Relaxed point defects in Hg2CdS3 (Cc)

Each is one defect in a periodic cell, named by the atoms that it adds and removes. Nearby atoms may have rearranged, and its site needn't be the most stable one. Unless it was free, the lattice is the bulk crystal's, which may come from another functional.

Zn in place of one Cd atom (Cd7Hg16S24Zn, charge +2), relaxed in r2SCAN+rVV10:
48
Lattice="6.0081 -6.2342 -6.7921 6.0081 6.2342 -6.7921 8.391 -6.2342 6.7931" pbc="T T T"
Hg 14.39 -3.059 -10.19
Hg 10.697 -1.046 -10.038
S 13.191 -0.942 -9.386
S 9.557 -3.189 -9.314
S 9.53 1.048 -9.292
Cd 13.277 -0.913 -6.861
Hg 13.373 -5.218 -6.843
Hg 9.803 -2.981 -6.799
Hg 6.033 3.163 -6.801
Hg 9.492 1.041 -6.719
S 12.225 -3.074 -6.112
S 15.74 -5.233 -5.961
S 8.387 -1.097 -5.946
S 11.941 0.98 -5.912
S 8.431 3.198 -5.949
S 9.171 -5.177 -5.324
Hg 11.968 -7.447 -3.626
S 10.387 -5.201 -3.579
Hg 11.95 -2.966 -3.618
Cd 15.578 -5.196 -3.453
Hg 8.394 -1.082 -3.385
Cd 11.964 1.046 -3.389
Hg 15.498 -9.212 -3.278
Cd 4.863 1.033 -3.336
Zn 8.022 -5.191 -3.209
Hg 4.692 -3.081 -3.219
S 7.19 -3.202 -2.598
S 7.258 1.046 -2.599
S 10.789 -9.348 -2.518
S 14.267 -7.161 -2.538
S 14.263 -3.233 -2.544
S 3.537 -0.951 -2.479
S 10.8 -1.041 -2.518
Hg 13.839 -11.407 -0.143
Hg 10.821 -9.306 0.046
Cd 14.4 -7.305 -0.024
Hg 7.213 -3.32 -0.043
Cd 3.758 -1.073 0.035
Cd 10.843 -1.124 0.013
Hg 10.882 -5.19 0.671
S 6.188 -1.106 0.671
S 9.594 -7.276 0.917
S 13.325 -5.205 0.902
S 9.589 -3.109 0.903
S 13.215 -1.068 0.945
S 13.226 -9.292 0.967
Hg 9.486 -7.408 3.537
S 8.387 -5.189 4.232

Zn in place of one Cd atom (Cd7Hg16S24Zn, charge +1, atomic moments summing to 0.8 μB), loosely relaxed in r2SCAN+rVV10:
48
Lattice="6.0081 -6.2342 -6.7921 6.0081 6.2342 -6.7921 8.391 -6.2342 6.7931" pbc="T T T"
Hg 10.831 -0.956 -10.185
Hg 14.328 -3.062 -10.136
S 13.302 -0.858 -9.416
S 9.68 -3.111 -9.339
S 9.569 1.026 -9.253
Cd 13.277 -0.987 -6.863
Hg 9.598 -3.095 -6.767
Hg 16.806 -3.12 -6.799
Hg 6.027 3.098 -6.806
Hg 6.107 -5.192 -6.721
Hg 13.199 -5.194 -6.739
Hg 9.568 1.056 -6.611
S 12.066 -3.055 -6.016
S 15.642 -5.212 -5.946
S 8.379 -1.059 -5.897
S 12.033 1.007 -5.918
S 8.429 3.189 -5.944
S 8.478 -5.193 -5.778
Cd 4.797 1.045 -3.466
Hg 11.972 -7.293 -3.423
Zn 8.424 -5.18 -3.414
Cd 15.582 -5.191 -3.404
Hg 4.748 -3.189 -3.392
Hg 11.951 -3.06 -3.441
Cd 12.039 1.051 -3.365
Hg 8.275 -1.132 -3.265
S 10.674 -5.18 -2.722
S 10.803 -9.372 -2.57
S 14.397 -7.275 -2.58
S 7.247 -3.328 -2.603
S 14.386 -3.111 -2.588
S 10.774 -0.999 -2.561
S 7.2 1.054 -2.574
S 3.658 -1.023 -2.541
Hg 10.807 -5.199 -0.192
Cd 14.404 -7.283 -0.04
Hg 7.272 -3.194 -0.021
Cd 3.638 -0.987 0.002
Cd 10.835 -1.034 -0.026
S 9.644 -7.243 0.83
S 13.196 -5.21 0.786
S 9.674 -3.121 0.824
S 6.054 -1.093 0.786
S 13.227 -1.033 0.841
S 13.228 -9.344 0.851
Hg 9.627 -7.254 3.41
Hg 9.647 -3.133 3.393
S 8.427 -5.183 4.279

Zn in place of one Cd atom (Cd15Hg32S48Zn), relaxed in r2SCAN+rVV10:
96
Lattice="14.3991 0 0.001 -2.4083 12.4685 6.7923 -2.4083 -12.4685 6.7923" pbc="T T T"
S 5.987 -1.041 0.838
S 13.198 -1.049 0.85
S 9.624 1.015 0.865
S 2.407 1.015 1.046
Cd 5.998 -5.185 3.394
Cd 13.191 -5.178 3.39
Hg 9.607 -3.076 3.414
Hg 2.378 -3.049 3.41
Hg -1.139 -1.012 3.406
Hg 5.945 -1.001 3.397
Zn 2.392 1.039 3.393
Cd 9.593 1.041 3.397
Hg -1.162 3.092 3.411
Hg 5.937 3.095 3.405
Hg 2.368 5.13 3.405
Hg 9.604 5.162 3.409
S 1.184 -5.16 4.226
S 8.392 -5.175 4.24
S 4.796 -3.124 4.248
S 12.028 -3.095 4.24
S 1.289 -0.868 4.2
S 4.602 1.044 4.18
S 11.976 1.036 4.248
S 1.28 2.945 4.178
S 8.362 3.087 4.245
S 1.182 7.247 4.227
S 8.389 7.26 4.239
S 4.797 -7.25 4.251
S 12.007 -7.24 4.259
S 8.364 -1.004 4.258
S 4.786 5.213 4.257
S 12.019 5.179 4.256
Cd 1.198 -1.015 6.733
Hg 4.764 1.031 6.742
Hg 1.194 3.07 6.735
Hg -2.364 -11.431 6.845
Hg 4.815 -11.432 6.781
Hg 1.161 -9.395 6.842
Hg 8.41 -9.367 6.793
Cd 4.793 -7.283 6.786
Cd 11.988 -7.272 6.786
Hg 1.179 -5.19 6.788
Hg 8.394 -5.201 6.798
Hg 4.791 -3.138 6.803
Hg 11.987 -3.123 6.799
Cd 8.377 -1.041 6.789
Hg 11.978 1.03 6.8
Hg 8.383 3.096 6.803
Cd 4.792 5.191 6.788
Cd 11.988 5.172 6.788
Hg 1.179 7.256 6.791
Hg 8.401 7.266 6.797
Hg 4.799 9.334 6.795
Hg 11.984 9.33 6.797
Cd 8.408 11.424 6.786
Cd 1.168 11.451 6.831
S 3.598 -9.35 7.638
S 10.812 -9.337 7.647
S -0.029 -7.276 7.636
S 7.184 -7.286 7.64
S 0.007 -3.074 7.618
S 7.2 -3.108 7.646
S 3.572 -1.049 7.623
S 10.759 -1.048 7.643
S -0.014 1.012 7.65
S 7.164 1.014 7.643
S 3.593 3.126 7.625
S -0.018 5.149 7.618
S 7.178 5.186 7.639
S -0.004 9.356 7.642
S 7.212 9.362 7.645
S 3.591 -5.225 7.652
S 10.8 -5.212 7.654
S 10.786 3.12 7.653
S 3.592 7.25 7.654
S 10.806 7.236 7.654
Cd 3.588 -5.2 10.184
Cd 10.778 -5.212 10.184
Hg -0.034 -3.109 10.184
Hg 7.188 -3.118 10.201
Hg 3.597 -1.038 10.177
Hg 10.776 -1.034 10.197
Cd -0.026 1.042 10.181
Cd 7.198 1.041 10.178
Hg 3.592 3.132 10.18
Hg 10.776 3.126 10.207
Hg -0.03 5.199 10.183
Hg 7.194 5.206 10.193
S 2.391 -3.131 11.026
S 9.599 -3.142 11.036
S 6.003 -1.019 11.046
S 2.373 1.045 11.016
S 6.004 3.105 11.029
S -1.219 -1.014 11.08
S 9.573 1.045 11.072
S -1.214 3.102 11.067
